Relaxed structures: F-43m GaAs(110) on R-3m SrCN2(01-12)

1 cell of GaAs(110) on 1 of SrCN2(01-12), with [1-10] along [2-1-10]; the film is strained by −1.1% and −2.1% in the plane and +1.1% along its normal. The learned potential PET-MAD placed the film on the substrate, for up to three pairs of terminations. DFT then relaxed up to 6 Å on each side of the interface, with the rest of the substrate held and the rest of the film rigid, and the same atoms of each slab alone.

The interface (12 As, 6 C, 12 Ga, 12 N and 6 Sr atoms), relaxed in r2SCAN+rVV10:
48
Lattice="3.9522 0 0 0 5.533 0 0 0 56" pbc="T T F"
N 0.002 2.302 7.503
C 0.003 1.136 7.856
Sr 1.979 3.843 7.9
N 0.003 5.491 8.239
N 1.975 3.756 10.463
C 1.975 2.625 10.939
Sr 0.001 5.396 10.9
N 1.976 1.496 11.419
N 0 5.188 13.532
Sr 1.976 1.298 14.041
C 0 4.065 14.041
N 0 2.942 14.549
N 1.976 1.066 16.65
Sr 0 2.71 17.159
C 1.976 5.476 17.159
N 1.976 4.354 17.667
N 0.001 2.499 19.772
C 0.001 1.393 20.31
Sr 1.977 4.165 20.269
N 0.001 0.283 20.846
N 1.977 3.828 22.82
C 1.977 2.765 23.413
Sr 0.001 0.062 23.46
N 1.977 1.703 24.067
As 0.002 3.823 25.962
Ga 1.978 2.453 26.113
As 1.978 0.911 28.001
Ga 0.002 5.038 28.034
Ga 1.978 2.293 30.026
As 0.002 3.693 30.054
As 1.978 0.932 32.056
Ga 0.001 5.065 32.056
Ga 1.977 2.298 34.076
As 0.002 3.698 34.076
As 1.978 0.932 36.095
Ga 0.001 5.065 36.095
Ga 1.977 2.298 38.115
As 0.002 3.698 38.115
As 1.978 0.932 40.135
Ga 0.001 5.065 40.135
Ga 1.977 2.298 42.154
As 0.002 3.698 42.154
As 1.979 0.958 44.192
Ga 0.003 5.082 44.151
As 0.005 3.695 46.165
Ga 1.982 2.284 46.283
Ga 3.949 5.476 47.787
As 1.974 1.132 48.469

The strained slab of F-43m GaAs(110) alone (12 As and 12 Ga atoms), relaxed in r2SCAN+rVV10:
24
Lattice="3.9522 0 0 0 5.533 0 0 0 35.84" pbc="T T F"
As 3.95 3.932 6.556
Ga 1.973 2.74 7.236
Ga 0.005 5.081 8.741
As 1.981 0.959 8.857
As 0.002 3.752 10.832
Ga 1.979 2.342 10.873
As 1.977 0.961 12.871
Ga 0.001 5.094 12.871
Ga 1.977 2.327 14.891
As 0.001 3.727 14.891
As 1.977 0.961 16.91
Ga 0.001 5.094 16.91
Ga 1.977 2.327 18.93
As 0.001 3.727 18.93
As 1.977 0.961 20.949
Ga 0.001 5.094 20.949
Ga 1.977 2.327 22.969
As 0.001 3.727 22.969
As 1.978 0.988 25.007
Ga 0.003 5.111 24.966
As 0.005 3.724 26.98
Ga 1.981 2.314 27.097
Ga 3.948 5.505 28.602
As 1.973 1.161 29.284
